Relaxed structures from a DFT study of a free-standing (101) film of 2 cation layers cut from tetragonal (P42/nmc) Hf0.5Zr0.5O2; indexed on a 3.6 × 3.6 × 5.2 Å cell, Hf and Zr in alternate planes, with 4 H2O taken up on each face per 45 Å² cell

They can include metastable forms, forms that only their symmetry keeps from distorting, and reference structures, such as a clean host or a free molecule. Many lattices were held, and may come from another functional. Learned potentials proposed many of the starting structures, and made any amorphous part.

A film (16 H, 4 Hf, 24 O and 4 Zr atoms), relaxed in r2SCAN+rVV10:
48
Lattice="7.1594 0 0 3.5797 6.2971 0 0 0 22.8" pbc="T T F"
H 1.784 1.172 7
H 5.369 1.172 7.002
H 2.824 3.245 7.508
H 4.334 3.241 7.51
H 6.403 3.248 7.508
H 7.912 3.247 7.507
O 3.58 3.867 7.619
O 7.158 3.871 7.617
O 1.785 1.852 7.677
O 5.371 1.852 7.679
H 3.578 6.047 7.945
H 7.158 6.045 7.941
O 3.578 6.262 8.883
O 7.158 6.264 8.879
O 5.371 3.63 9.577
O 8.946 3.63 9.574
Zr 1.788 1.434 9.741
Zr 5.37 1.434 9.744
Hf 3.579 4.42 10.018
Hf 7.159 4.427 10.017
O 3.578 2.123 10.412
O 7.159 2.119 10.427
O 5.371 5.899 10.776
O 8.945 5.898 10.776
O 3.578 4.303 12.044
O 7.158 4.307 12.045
O 1.793 1.832 12.382
O 5.365 1.832 12.38
Zr 5.37 5.791 12.804
Zr 8.948 5.789 12.805
Hf 3.579 2.493 13.084
Hf 7.159 2.491 13.069
O 3.579 0.316 13.243
O 7.158 0.316 13.231
O 5.366 3.921 13.95
O 8.95 3.921 13.951
H 5.368 4.133 14.889
H 8.948 4.133 14.89
O 3.58 2.074 15.127
O 7.158 2.074 15.113
O 1.785 0.053 15.227
O 5.373 0.052 15.228
H 1.033 0.683 15.319
H 2.54 0.677 15.325
H 4.617 0.676 15.325
H 6.125 0.682 15.32
H 3.58 2.757 15.8
H 7.158 2.758 15.785

A film (16 H, 4 Hf, 24 O and 4 Zr atoms), relaxed in r2SCAN+rVV10:
48
Lattice="7.1594 0 0 3.5797 6.2971 0 0 0 23.7" pbc="T T F"
H 7.292 5.152 7.022
O 7.058 6.093 6.997
H 4.301 0.319 7.128
H 2.109 0.917 7.831
H 4.511 2.331 7.946
H 6.414 2.951 8.022
O 5.119 1.599 8.107
H 7.927 2.858 8.191
O 7.189 3.524 8.219
O 1.582 1.376 8.502
H 0.097 0.016 8.654
H 7.037 6.054 8.696
O 10.209 5.925 9.285
O 7.12 6.091 9.683
O 5.068 3.565 9.966
Zr 5.255 1.232 10.165
O 8.915 3.553 10.317
Zr 1.808 1.405 10.546
Hf 6.931 4.133 10.556
O 7.007 2.007 10.705
Hf 3.445 4.516 10.781
O 3.644 1.947 11.281
O 5.095 5.821 11.362
O 9.128 5.941 11.59
O 6.817 4.095 12.54
O 1.612 1.846 12.852
O 3.597 4.263 12.854
O 5.459 1.761 13.35
Hf 3.513 2.277 13.446
Zr 5.374 5.585 13.407
Zr 9.108 5.885 13.626
O 3.518 0.214 13.825
Hf 7.186 2.536 14.001
O 0.192 0.253 14.202
O 8.562 4.082 14.585
O 5.706 4.137 14.911
H 9.206 3.765 15.257
O 3.443 2.696 15.44
H 4.966 3.697 15.379
O 5.374 0.152 15.921
H 3.188 1.976 16.042
O 7.257 2.071 16.02
H 5.996 0.89 16.147
H 4.498 0.354 16.277
H 5.818 5.839 16.326
H 1.464 0.875 16.535
H 7.166 2.832 16.603
O 2.323 0.43 16.703

A film (16 H, 4 Hf, 24 O and 4 Zr atoms), relaxed in r2SCAN+rVV10:
48
Lattice="7.1594 0 0 3.5797 6.2971 0 0 0 24" pbc="T T F"
O 4.867 5.441 6.981
H 4.334 4.63 7.051
H 1.398 1 7.41
H 5.596 5.311 7.615
H 5.838 1.265 7.797
H 2.61 2.93 7.943
O 1.406 1.701 8.078
H 4.138 2.696 8.125
O 3.453 3.421 8.144
O 5.09 1.329 8.399
H 3.806 5.906 8.523
H 3.778 0.055 8.584
O 6.663 5.922 9.122
O 3.636 6.02 9.481
O 8.614 3.51 9.932
Zr 1.622 1.263 10.056
O 5.318 3.567 10.178
Hf 3.309 4.134 10.436
Zr 5.35 1.424 10.46
O 3.403 2.005 10.633
Hf 7.008 4.519 10.638
O 7.164 1.865 11.219
O 8.749 5.786 11.188
O 5.585 5.96 11.482
O 3.317 4.129 12.431
O 5.129 1.775 12.744
O 7.25 4.221 12.666
O 1.783 1.769 13.285
Zr 8.906 5.581 13.263
Hf 6.967 2.338 13.448
Zr 5.423 5.888 13.474
O 7.032 0.221 13.732
Hf 3.534 2.524 13.852
O 3.691 0.19 14.089
O 5.246 3.897 14.351
O 9.369 4.113 14.725
H 8.72 3.692 15.318
H 5.333 3.938 15.338
O 7.261 2.413 15.473
O 1.587 0.231 15.825
H 0.863 0.913 15.828
O 3.668 2.145 15.893
H 2.369 0.797 16.01
H 4.261 1.403 16.06
H 6.722 2.853 16.146
H 4.49 3.411 16.89
O 5.313 3.935 17.019
H 5.074 4.875 17.001

A film (16 H, 4 Hf, 24 O and 4 Zr atoms), relaxed in r2SCAN+rVV10:
48
Lattice="7.1594 0 0 3.5797 6.2971 0 0 0 25.7" pbc="T T F"
H 9.965 5.983 7.005
O 6.838 0.307 7.581
H 6.129 0.827 8.048
H 1.59 1.075 8.279
H 4.347 1.873 8.847
O 1.983 1.687 8.913
H 7.964 3.066 8.856
H 6.406 3.097 8.954
O 7.201 3.665 9.05
O 5.227 1.654 9.188
H 3.649 6.07 9.207
H 7.091 6.007 9.408
O 3.826 6.128 10.168
O 7.055 6.112 10.366
O 2.071 3.576 10.786
Zr 1.888 1.336 10.942
O 5.382 3.651 11.092
Zr 5.384 1.46 11.28
Hf 7.381 4.235 11.357
O 7.289 2.119 11.547
Hf 3.676 4.558 11.544
O 3.559 1.942 12.05
O 9.045 5.828 12.103
O 5.118 6.039 12.348
O 7.327 4.217 13.355
O 5.551 1.831 13.625
O 3.472 4.294 13.558
O 1.765 1.84 14.13
Zr 8.951 5.672 14.171
Hf 3.726 2.393 14.315
Zr 5.289 5.941 14.34
O 3.66 0.291 14.65
Hf 7.16 2.578 14.732
O 7.034 0.266 14.918
O 5.462 3.964 15.288
O 8.53 4.175 15.599
H 9.188 3.785 16.202
H 5.386 4.001 16.261
O 3.421 2.473 16.365
O 1.853 0.358 16.71
H 2.566 1.057 16.701
O 7.006 2.137 16.712
H 1.027 0.901 16.85
H 4.177 2.569 16.953
H 6.971 2.857 17.351
H 5.555 5.295 17.73
O 5.555 4.356 18.043
H 4.853 4.301 18.695
